Relaxed surfaces of NTi12 (P-31m)

Miller indices refer to the conventional cell with roughly a = 5.1 Å, c = 9.4 Å. A slab's termination, or an adsorbate's site, needn't be the most stable one. Unless it was free, the lattice is the bulk crystal's, which may come from another functional.

A (0001) slab (NTi12), relaxed in r2SCAN:
13
Lattice="5.1037 0 0 -2.5518 4.4199 0 0 0 21.7247" pbc="T T F"
Ti 1.708 0 7.424
Ti -0.854 1.479 7.424
Ti 1.698 2.941 7.424
Ti 3.444 0 9.603
Ti 0.83 1.437 9.603
Ti -1.722 2.983 9.603
N 0 0 10.862
Ti 1.66 0 12.122
Ti -0.83 1.437 12.122
Ti 1.722 2.983 12.122
Ti 3.395 0 14.301
Ti 0.854 1.479 14.301
Ti -1.698 2.941 14.301

A (0001) slab with Cl added as an adsorbate (ClN3Ti36), relaxed in r2SCAN with the first 21 atoms held:
40
Lattice="0 8.8398 0 -7.6555 4.4199 0 0 0 21.7247" pbc="T T F"
Ti -0.854 1.479 6.174
Ti -3.406 2.941 6.174
Ti -5.947 4.42 6.174
Ti -0.844 4.42 6.174
Ti -3.406 5.899 6.174
Ti -5.958 7.36 6.174
Ti -0.854 7.36 6.174
Ti -3.395 8.84 6.174
Ti -5.958 10.319 6.174
Ti -1.722 2.983 8.353
Ti -4.211 4.42 8.353
Ti -6.826 5.857 8.353
Ti -1.722 5.857 8.353
Ti -4.274 7.403 8.353
Ti -6.763 8.84 8.353
Ti -1.66 8.84 8.353
Ti -4.274 10.277 8.353
Ti -6.826 11.823 8.353
N 0 0 9.612
N -2.552 4.42 9.612
N -5.104 8.84 9.612
Ti -3.382 5.871 10.836
Ti -0.842 7.396 10.836
Ti -3.432 8.833 10.836
Ti -0.837 1.429 10.86
Ti -3.381 2.991 10.901
Ti -6.003 4.416 10.901
Ti -0.896 4.431 10.86
Ti -5.923 7.4 10.86
Ti -5.926 10.273 10.901
Ti -1.721 5.927 13.037
Ti -4.215 7.368 13.037
Ti -1.72 8.806 13.037
Ti -1.633 2.94 13.052
Ti -4.212 4.506 13.067
Ti -6.832 5.955 13.051
Ti -6.845 8.786 13.052
Ti -4.198 10.236 13.066
Ti -6.898 11.779 13.067
Cl -5.103 2.947 14.803

A (0001) slab with Cl added as an adsorbate (ClN3Ti36), relaxed in r2SCAN with the first 21 atoms held:
40
Lattice="0 8.8398 0 -7.6555 4.4199 0 0 0 21.7247" pbc="T T F"
Ti -0.854 1.479 6.174
Ti -3.406 2.941 6.174
Ti -5.947 4.42 6.174
Ti -0.844 4.42 6.174
Ti -3.406 5.899 6.174
Ti -5.958 7.36 6.174
Ti -0.854 7.36 6.174
Ti -3.395 8.84 6.174
Ti -5.958 10.319 6.174
Ti -1.722 2.983 8.353
Ti -4.211 4.42 8.353
Ti -6.826 5.857 8.353
Ti -1.722 5.857 8.353
Ti -4.274 7.403 8.353
Ti -6.763 8.84 8.353
Ti -1.66 8.84 8.353
Ti -4.274 10.277 8.353
Ti -6.826 11.823 8.353
N 0 0 9.612
N -2.552 4.42 9.612
N -5.104 8.84 9.612
Ti -5.933 7.403 10.845
Ti -3.445 8.84 10.845
Ti -5.933 10.276 10.845
Ti -0.826 1.43 10.903
Ti -3.385 2.977 10.859
Ti -6.004 4.42 10.903
Ti -0.886 4.42 10.859
Ti -3.385 5.862 10.859
Ti -0.826 7.41 10.903
Ti -1.724 2.987 13.045
Ti -4.207 4.42 13.045
Ti -1.724 5.853 13.045
Ti -4.262 7.382 13.039
Ti -6.788 8.84 13.039
Ti -4.262 10.298 13.039
Ti -6.758 5.975 13.076
Ti -1.796 8.84 13.076
Ti -6.758 11.704 13.076
Cl 0 0 14.822

A (0001) slab with OH added as an adsorbate (HN3OTi36), relaxed in r2SCAN with the first 21 atoms held:
41
Lattice="0 8.8398 0 -7.6555 4.4199 0 0 0 21.7247" pbc="T T F"
Ti -0.854 1.479 6.174
Ti -3.406 2.941 6.174
Ti -5.947 4.42 6.174
Ti -0.844 4.42 6.174
Ti -3.406 5.899 6.174
Ti -5.958 7.36 6.174
Ti -0.854 7.36 6.174
Ti -3.395 8.84 6.174
Ti -5.958 10.319 6.174
Ti -1.722 2.983 8.353
Ti -4.211 4.42 8.353
Ti -6.826 5.857 8.353
Ti -1.722 5.857 8.353
Ti -4.274 7.403 8.353
Ti -6.763 8.84 8.353
Ti -1.66 8.84 8.353
Ti -4.274 10.277 8.353
Ti -6.826 11.823 8.353
N 0 0 9.612
N -2.552 4.42 9.612
N -5.104 8.84 9.612
Ti -0.826 1.43 10.889
Ti -3.384 2.978 10.852
Ti -6.005 4.42 10.889
Ti -0.887 4.42 10.852
Ti -3.384 5.862 10.852
Ti -5.933 7.404 10.864
Ti -0.825 7.41 10.89
Ti -3.445 8.84 10.864
Ti -5.933 10.276 10.864
Ti -1.718 2.975 13.027
Ti -4.22 4.42 13.027
Ti -1.719 5.864 13.027
Ti -4.246 7.352 13.046
Ti -6.821 8.84 13.046
Ti -4.245 10.328 13.047
Ti -6.794 5.914 13.087
Ti -1.725 8.84 13.088
Ti -6.793 11.766 13.089
O 0 0 14.273
H 0 0.002 15.238

A (0001) slab with OH added as an adsorbate (HN3OTi36), relaxed in r2SCAN with the first 21 atoms held:
41
Lattice="0 8.8398 0 -7.6555 4.4199 0 0 0 21.7247" pbc="T T F"
Ti -0.854 1.479 6.174
Ti -3.406 2.941 6.174
Ti -5.947 4.42 6.174
Ti -0.844 4.42 6.174
Ti -3.406 5.899 6.174
Ti -5.958 7.36 6.174
Ti -0.854 7.36 6.174
Ti -3.395 8.84 6.174
Ti -5.958 10.319 6.174
Ti -1.722 2.983 8.353
Ti -4.211 4.42 8.353
Ti -6.826 5.857 8.353
Ti -1.722 5.857 8.353
Ti -4.274 7.403 8.353
Ti -6.763 8.84 8.353
Ti -1.66 8.84 8.353
Ti -4.274 10.277 8.353
Ti -6.826 11.823 8.353
N 0 0 9.612
N -2.552 4.42 9.612
N -5.104 8.84 9.612
Ti -0.836 1.449 10.8
Ti -3.394 2.992 10.871
Ti -6.001 4.411 10.876
Ti -0.894 4.436 10.872
Ti -3.385 5.864 10.882
Ti -5.938 7.409 10.871
Ti -0.819 7.402 10.876
Ti -3.447 8.847 10.871
Ti -5.935 10.28 10.872
Ti -1.678 2.907 12.988
Ti -6.86 5.896 12.998
Ti -1.676 8.89 12.998
Ti -4.265 4.444 13.106
Ti -1.715 5.917 13.107
Ti -4.251 7.367 13.108
Ti -6.815 8.854 13.074
Ti -4.259 10.33 13.074
Ti -6.786 11.755 13.09
O -3.409 5.903 14.355
H -3.409 5.905 15.32
